Relaxed structures from a DFT study of interstitial O at the asymmetric 48.9° grain boundary (1 -4 0)/(-10 -2 7) (Σ51) in bcc Mo

They can include metastable forms and reference structures, such as a clean host or a free molecule. Learned potentials proposed many of the starting structures, and made any amorphous part.

The boundary with its guest (Mo255O2), relaxed in r2SCAN:
257
Lattice="9.4523 0 -0.0044 0 12.991 -0.001 -3.972 -1.9796 33.028" pbc="T T T"
Mo 0.786 4.007 0.195
Mo 3.939 4.013 0.182
Mo 7.088 4.012 0.19
Mo 2.363 12.035 0.576
Mo 5.513 12.034 0.579
Mo 8.664 12.037 0.571
Mo 0.788 7.072 0.941
Mo 3.939 7.072 0.949
Mo 7.089 7.065 0.967
Mo 2.366 2.099 1.335
Mo 5.516 2.099 1.343
Mo 8.666 2.095 1.352
Mo 0.784 10.13 1.707
Mo 3.934 10.128 1.711
Mo 7.083 10.123 1.726
Mo 2.366 5.164 2.078
Mo 5.516 5.157 2.11
Mo 8.664 5.157 2.115
Mo 0.783 0.188 2.495
Mo 3.939 0.185 2.488
Mo 7.09 0.188 2.489
Mo 2.366 8.224 2.866
Mo 5.515 8.211 2.892
Mo 8.664 8.22 2.859
Mo 3.944 3.252 3.236
Mo 7.094 3.252 3.246
Mo 0.782 3.243 3.257
Mo 2.357 11.282 3.645
Mo 5.505 11.274 3.646
Mo 8.658 11.283 3.614
Mo 0.782 6.315 3.971
Mo 3.948 6.31 4.002
Mo 7.091 6.301 4.049
Mo 2.351 1.343 4.387
Mo 5.519 1.332 4.386
Mo 8.672 1.311 4.428
Mo 0.788 9.377 4.731
Mo 3.928 9.374 4.761
Mo 7.059 9.359 4.772
Mo 2.373 4.412 5.06
Mo 5.526 4.415 5.168
Mo 8.657 4.39 5.174
Mo 7.071 12.437 5.55
Mo 0.79 12.43 5.57
Mo 3.948 12.413 5.558
Mo 2.39 7.463 5.886
Mo 8.647 7.46 5.9
Mo 5.541 7.418 6.016
Mo 3.973 2.466 6.233
Mo 7.088 2.455 6.221
Mo 0.702 2.482 6.343
Mo 8.609 10.515 6.549
Mo 5.39 10.499 6.7
Mo 2.317 10.603 6.779
Mo 0.818 5.624 6.931
Mo 3.966 5.572 7.053
Mo 7.16 5.497 7.22
Mo 2.519 0.622 7.398
Mo 5.533 0.637 7.533
Mo -0.686 0.446 7.613
Mo 0.847 8.59 7.674
Mo 3.918 8.564 7.745
Mo 7.052 8.649 7.849
Mo 2.408 3.653 7.872
Mo 5.431 3.602 8.151
Mo 6.805 11.573 8.45
Mo 7.887 2.671 8.71
Mo -0.667 7.042 8.953
Mo -0.371 10.447 9.094
Mo 0.245 4.575 9.242
Mo 2.329 6.741 9.158
Mo 1.008 2.004 9.366
Mo 5.665 6.553 9.37
Mo 1.601 12.343 9.404
Mo 2.235 9.836 9.587
Mo 3.764 1.741 9.732
O 4.046 7.793 9.737
Mo 4.248 12.14 9.754
Mo 3.312 4.453 9.998
Mo 5.046 9.591 10.003
Mo 6.372 1.292 10.386
Mo 5.925 4.059 10.559
Mo 7.466 8.967 10.749
Mo 7.004 11.692 10.885
Mo 7.831 6.173 11.049
Mo -0.461 0.881 11.161
Mo -1.001 3.521 11.193
Mo 0.612 8.503 11.29
Mo 0.155 11.25 11.432
Mo 1.099 5.881 11.503
Mo 1.655 3.191 11.72
Mo 2.225 0.553 11.784
Mo 3.282 8.152 11.918
Mo 2.783 10.863 11.895
Mo 3.779 5.535 12.222
Mo 4.311 2.8 12.329
Mo 4.813 0.186 12.361
Mo 5.348 10.483 12.517
Mo 5.859 7.822 12.628
Mo 6.379 5.123 12.91
Mo 6.91 2.414 12.989
Mo 7.453 -0.2 13.13
Mo -1.443 10.057 13.225
Mo -0.938 7.416 13.323
Mo -0.416 4.725 13.51
Mo 0.117 2.043 13.621
Mo 0.651 -0.611 13.735
Mo 1.187 9.67 13.808
Mo 1.678 7.041 13.917
Mo 2.205 4.361 14.092
Mo 2.736 1.679 14.229
Mo 3.266 11.995 14.326
Mo 3.776 9.315 14.428
Mo 4.29 6.67 14.578
Mo 4.822 3.975 14.751
Mo 5.343 1.296 14.877
Mo 5.87 11.618 14.968
Mo 6.395 8.944 15.075
Mo 6.931 6.276 15.239
Mo 7.459 3.579 15.398
Mo -1.467 0.914 15.52
Mo -0.939 11.225 15.62
Mo -0.405 8.555 15.736
Mo 0.116 5.882 15.877
Mo 0.635 3.206 16.038
Mo 1.164 0.533 16.149
Mo 1.69 10.849 16.253
Mo 2.215 8.179 16.372
Mo 2.732 5.504 16.513
Mo 3.25 2.83 16.655
Mo 3.775 0.16 16.773
Mo 4.301 10.476 16.877
Mo 4.83 7.803 16.988
Mo 5.349 5.127 17.149
Mo 5.87 2.453 17.29
Mo 6.404 -0.216 17.406
Mo 6.932 10.094 17.506
Mo -1.994 7.43 17.628
Mo -1.466 4.733 17.787
Mo -0.93 2.065 17.951
Mo -0.405 -0.609 18.058
Mo 0.122 9.713 18.149
Mo 0.643 7.034 18.275
Mo 1.175 4.339 18.448
Mo 1.689 1.694 18.598
Mo 2.199 -0.987 18.7
Mo 2.729 9.33 18.797
Mo 3.26 6.648 18.934
Mo 3.787 3.968 19.109
Mo 4.278 1.339 19.218
Mo 4.814 11.62 19.291
Mo 5.348 8.966 19.405
Mo 5.881 6.284 19.516
Mo 6.403 3.592 19.703
Mo 6.908 0.952 19.801
Mo -1.988 11.209 19.896
Mo -1.445 8.595 20.037
Mo -0.914 5.885 20.116
Mo -0.394 3.187 20.398
Mo 0.117 0.526 20.51
Mo 1.154 8.209 20.697
Mo 0.652 10.823 20.665
Mo 1.685 5.474 20.804
Mo 2.682 0.146 21.131
Mo 2.183 2.857 21.108
Mo 3.239 10.456 21.242
Mo 3.81 7.818 21.306
Mo 4.366 5.128 21.523
Mo 5.31 -0.241 21.594
Mo 4.853 2.506 21.736
Mo 6.466 7.488 21.833
Mo 5.926 10.128 21.865
Mo -2.366 4.836 21.977
Mo -1.539 -0.683 22.141
Mo -2.001 2.042 22.278
Mo -0.46 6.95 22.467
Mo -0.907 9.717 22.64
Mo 0.419 1.417 23.023
Mo 2.152 6.556 23.028
Mo 1.216 -1.131 23.272
O 1.434 3.219 23.286
Mo 1.701 9.268 23.294
Mo 3.229 1.173 23.439
Mo 3.864 -1.335 23.622
Mo -0.2 4.456 23.656
Mo 4.457 9.005 23.66
Mo 5.22 6.434 23.784
Mo 5.836 0.562 23.932
Mo 3.136 4.267 23.868
Mo 6.132 3.967 24.073
Mo -2.422 8.338 24.316
Mo -1.34 -0.565 24.576
Mo 0.034 7.406 24.875
Mo -1.587 2.36 25.177
Mo 3.057 7.356 25.154
Mo 1.547 2.445 25.281
Mo 4.617 2.419 25.352
Mo 6.15 10.563 25.413
Mo -0.068 10.372 25.493
Mo 2.946 10.387 25.628
Mo -1.695 5.512 25.806
Mo 1.499 5.437 25.973
Mo 4.647 5.384 26.095
Mo 3.148 0.406 26.247
Mo 0.075 0.51 26.326
Mo -3.144 0.494 26.477
Mo 4.763 8.527 26.683
Mo 1.492 8.543 26.793
Mo -1.623 8.553 26.805
Mo -0.076 3.591 27.01
Mo -3.182 3.549 27.126
Mo 3.075 3.546 27.14
Mo -1.606 -1.428 27.476
Mo 1.517 -1.404 27.468
Mo 4.674 -1.421 27.456
Mo -3.192 6.619 27.852
Mo -0.061 6.594 27.858
Mo 3.092 6.597 27.966
Mo -1.594 1.65 28.254
Mo 1.537 1.634 28.265
Mo 4.677 1.632 28.295
Mo -3.207 9.698 28.598
Mo -0.054 9.677 28.64
Mo 3.114 9.666 28.639
Mo -1.626 4.708 28.977
Mo 1.517 4.699 29.024
Mo 4.683 4.694 29.055
Mo -3.193 -0.274 29.412
Mo -0.04 -0.265 29.38
Mo 3.108 -0.273 29.381
Mo -1.629 7.757 29.78
Mo 1.521 7.757 29.79
Mo 4.683 7.766 29.769
Mo -0.05 2.798 30.134
Mo -3.199 2.789 30.167
Mo 3.099 2.784 30.16
Mo -1.625 10.821 30.537
Mo 1.526 10.824 30.538
Mo 4.682 10.821 30.531
Mo 3.099 5.845 30.948
Mo -3.199 5.852 30.911
Mo -0.051 5.852 30.916
Mo -1.619 0.886 31.3
Mo 1.531 0.88 31.315
Mo 4.681 0.879 31.319
Mo -3.201 8.914 31.674
Mo -0.052 8.91 31.683
Mo 3.099 8.91 31.691
Mo -1.624 3.944 32.059
Mo 1.526 3.937 32.077
Mo 4.677 3.936 32.085
Mo -0.048 -1.026 32.447
Mo -3.199 -1.028 32.455
Mo 3.102 -1.027 32.45
Mo -1.623 6.997 32.836
Mo 1.526 6.996 32.844
Mo 4.678 7.002 32.831
